Relaxed structures: F-43m ZnSe(110) on Fd-3m La2Zr2O7(110)

4 cells of ZnSe(110) on 1 of La2Zr2O7(110), with [1-10] along [1-10]; the film is strained by −4.5% and −4.5% in the plane and +3.7% along its normal. The learned potential PET-MAD placed the film on the substrate, for up to three pairs of terminations. DFT then relaxed up to 6 Å on each side of the interface, with the rest of the substrate held and the rest of the film rigid, and the same atoms of each slab alone.

The strained slab of F-43m ZnSe(110) alone (40 Se and 40 Zn atoms), relaxed in r2SCAN+rVV10:
80
Lattice="7.6252 0 0 0 10.7837 0 0 0 33.6" pbc="T T F"
Se 3.804 0.508 7.28
Se 7.617 0.508 7.28
Se 3.804 5.9 7.28
Se 7.616 5.9 7.282
Zn 1.896 1.678 7.965
Zn 5.709 1.678 7.965
Zn 1.896 7.069 7.966
Zn 5.709 7.069 7.966
Zn 3.808 4.818 9.448
Zn 7.621 4.818 9.449
Zn 3.808 10.21 9.448
Zn 7.62 10.21 9.448
Se 1.901 3.365 9.616
Se 5.713 3.365 9.616
Se 1.9 8.757 9.616
Se 5.713 8.757 9.616
Se 3.808 0.633 11.6
Se 7.621 0.634 11.6
Se 3.808 6.026 11.6
Se 7.62 6.026 11.6
Zn 1.902 2.074 11.667
Zn 5.715 2.074 11.667
Zn 1.902 7.466 11.668
Zn 5.715 7.466 11.667
Se 1.901 3.361 13.697
Se 5.714 3.361 13.697
Zn 3.807 4.793 13.697
Zn 7.62 4.793 13.697
Se 1.901 8.753 13.697
Se 5.714 8.753 13.697
Zn 3.807 10.185 13.697
Zn 7.62 10.185 13.697
Se 3.808 0.665 15.766
Se 7.62 0.665 15.766
Zn 1.901 2.098 15.766
Zn 5.714 2.098 15.766
Se 3.808 6.057 15.766
Se 7.62 6.057 15.766
Zn 1.901 7.489 15.766
Zn 5.714 7.489 15.766
Se 1.901 3.361 17.836
Se 5.714 3.361 17.836
Zn 3.807 4.793 17.836
Zn 7.62 4.793 17.836
Se 1.901 8.753 17.836
Se 5.714 8.753 17.836
Zn 3.807 10.185 17.836
Zn 7.62 10.185 17.836
Se 3.808 0.665 19.905
Se 7.62 0.665 19.905
Zn 1.901 2.098 19.905
Zn 5.714 2.098 19.905
Se 3.808 6.057 19.905
Se 7.62 6.057 19.905
Zn 1.901 7.489 19.905
Zn 5.714 7.489 19.905
Zn 3.808 4.773 21.933
Zn 7.621 4.773 21.933
Zn 3.808 10.165 21.933
Zn 7.621 10.165 21.933
Se 1.902 3.332 22.002
Se 5.714 3.332 22.002
Se 1.902 8.723 22.002
Se 5.714 8.723 22.002
Se 3.807 0.674 23.985
Se 7.619 0.674 23.985
Se 3.807 6.066 23.985
Se 7.619 6.066 23.985
Zn 1.901 2.127 24.153
Zn 5.714 2.127 24.153
Zn 1.901 7.519 24.153
Zn 5.714 7.519 24.153
Zn 3.803 4.381 25.635
Zn 7.615 4.381 25.635
Zn 3.803 9.773 25.635
Zn 7.615 9.773 25.635
Se 1.898 3.209 26.32
Se 5.711 3.209 26.32
Se 1.898 8.601 26.32
Se 5.711 8.601 26.32
